Relaxed structures: Fm-3m NaI(110) on F-43m AlP(110)

3 cells of NaI(110) on 4 of AlP(110), with [1-1-2] along [1-10]; the film is strained by −1.1% and −1.1% in the plane and +1.0% along its normal. The learned potential PET-MAD placed the film on the substrate, for up to three pairs of terminations. DFT then relaxed up to 6 Å on each side of the interface, with the rest of the substrate held and the rest of the film rigid, and the same atoms of each slab alone.

The interface (40 Al, 24 I, 24 Na and 40 P atoms), relaxed in r2SCAN+rVV10:
128
Lattice="7.7267 0 0 0 10.9272 0 0 0 50.4" pbc="T T F"
P 3.858 1.223 7.034
P 7.722 1.223 7.034
P 3.858 6.686 7.034
P 7.722 6.686 7.034
Al 1.927 2.326 7.642
Al 5.791 2.326 7.642
Al 1.927 7.79 7.642
Al 5.791 7.79 7.642
Al 3.863 0.003 9.056
Al 7.726 0.003 9.056
Al 3.863 5.467 9.056
Al 7.726 5.467 9.056
P 1.93 4.099 9.151
P 5.793 4.099 9.151
P 1.93 9.562 9.151
P 5.793 9.562 9.151
P 0 1.342 11.05
P 3.863 1.342 11.05
P 0 6.806 11.05
P 3.863 6.806 11.05
Al 1.933 2.717 11.088
Al 5.796 2.717 11.088
Al 1.933 8.181 11.088
Al 5.796 8.181 11.088
Al 0 0 12.996
Al 3.863 0 12.996
P 1.932 4.098 12.996
P 5.795 4.098 12.996
Al 0 5.464 12.996
Al 3.863 5.464 12.996
P 1.932 9.561 12.996
P 5.795 9.561 12.996
P 0 1.366 14.928
P 3.863 1.366 14.928
Al 1.932 2.732 14.928
Al 5.795 2.732 14.928
P 0 6.83 14.928
P 3.863 6.83 14.928
Al 1.932 8.195 14.928
Al 5.795 8.195 14.928
Al 0 0 16.86
Al 3.863 0 16.86
P 1.932 4.098 16.86
P 5.795 4.098 16.86
Al 0 5.464 16.86
Al 3.863 5.464 16.86
P 1.932 9.561 16.86
P 5.795 9.561 16.86
P 0 1.366 18.791
P 3.863 1.366 18.791
Al 1.932 2.732 18.791
Al 5.795 2.732 18.791
P 0 6.83 18.791
P 3.863 6.83 18.791
Al 1.932 8.195 18.791
Al 5.795 8.195 18.791
P 1.927 4.091 20.723
P 5.781 4.105 20.738
Al -0.001 5.469 20.749
Al 3.845 5.47 20.7
P 5.816 9.524 20.725
Al 3.875 10.885 20.686
Al 7.725 10.925 20.715
P 1.921 9.536 20.758
P 3.883 1.361 22.596
P 7.719 1.427 22.616
P 3.829 6.887 22.622
Al 1.962 2.724 22.665
Al 5.792 2.775 22.716
Al 5.829 8.158 22.677
P 0.011 6.75 22.773
Al 1.858 8.22 22.758
Al 3.886 5.109 24.086
Al 3.79 10.555 24.125
Al 7.627 10.84 24.375
Al 0.106 5.15 24.567
P 5.757 9.475 24.589
P 2.062 3.854 24.704
P 5.784 3.998 24.739
P 1.816 9.53 24.75
I 7.193 1.126 26.883
Na 6.847 8.539 26.94
Na 4.063 3.428 27.052
I 0.485 5.923 27.136
Na 1.904 10.318 27.58
I 4.072 8.388 27.86
Na 0.089 3.313 29.446
I 2.811 1.579 29.494
I 5.169 4.92 29.689
Na 5.238 10.462 29.794
Na 2.644 6.825 29.89
I 0.193 8.848 29.866
I 6.581 1.457 31.909
Na 6.49 6.86 31.885
Na 3.986 3.245 31.978
I 1.329 5.007 31.951
Na 1.443 10.624 32.006
I 3.962 8.729 32.103
I 2.678 1.436 34.274
Na 0.102 3.257 34.274
I 5.253 5.078 34.274
Na 2.678 6.9 34.274
I 0.102 8.721 34.274
Na 5.253 10.542 34.274
I 6.541 1.436 36.552
Na 3.965 3.257 36.552
I 1.39 5.078 36.552
Na 6.541 6.9 36.552
I 3.965 8.721 36.552
Na 1.39 10.542 36.552
I 2.678 1.436 38.83
Na 0.102 3.257 38.83
I 5.253 5.078 38.83
Na 2.678 6.9 38.83
I 0.102 8.721 38.83
Na 5.253 10.542 38.83
I 6.546 1.435 41.062
I 1.395 5.077 41.062
I 3.971 8.72 41.062
Na 3.974 3.257 41.2
Na 6.549 6.899 41.2
Na 1.398 10.542 41.2
Na 0.112 3.255 43.154
Na 2.687 6.898 43.154
Na 5.263 10.54 43.154
I 2.685 1.429 43.423
I 5.261 5.072 43.423
I 0.11 8.714 43.423

The strained slab of Fm-3m NaI(110) alone (24 I and 24 Na atoms), relaxed in r2SCAN+rVV10:
48
Lattice="7.7267 0 0 0 10.9272 0 0 0 30.24" pbc="T T F"
I 6.539 1.426 7.116
I 1.388 5.068 7.116
I 3.963 8.711 7.116
Na 3.966 3.253 7.409
Na 6.541 6.896 7.409
Na 1.39 10.538 7.409
Na 0.097 3.252 9.33
Na 2.673 6.894 9.33
Na 5.248 10.537 9.33
I 2.673 1.434 9.501
I 5.249 5.076 9.501
I 0.098 8.719 9.501
I 6.531 1.434 11.697
I 1.38 5.076 11.697
I 3.956 8.719 11.697
Na 3.957 3.255 11.754
Na 6.533 6.897 11.754
Na 1.381 10.54 11.754
I 2.665 1.435 13.976
Na 0.089 3.256 13.976
I 5.24 5.077 13.976
Na 2.665 6.898 13.976
I 0.089 8.72 13.976
Na 5.24 10.541 13.976
I 6.528 1.435 16.253
Na 3.953 3.256 16.253
I 1.377 5.077 16.253
Na 6.528 6.898 16.253
I 3.953 8.72 16.253
Na 1.377 10.541 16.253
I 2.665 1.435 18.531
Na 0.089 3.256 18.531
I 5.24 5.077 18.531
Na 2.665 6.898 18.531
I 0.089 8.72 18.531
Na 5.24 10.541 18.531
I 6.534 1.433 20.764
I 1.382 5.076 20.764
I 3.958 8.718 20.764
Na 3.961 3.256 20.901
Na 6.536 6.898 20.901
Na 1.385 10.54 20.901
Na 0.099 3.254 22.855
Na 2.674 6.896 22.855
Na 5.25 10.539 22.855
I 2.673 1.428 23.124
I 5.248 5.071 23.124
I 0.097 8.713 23.124
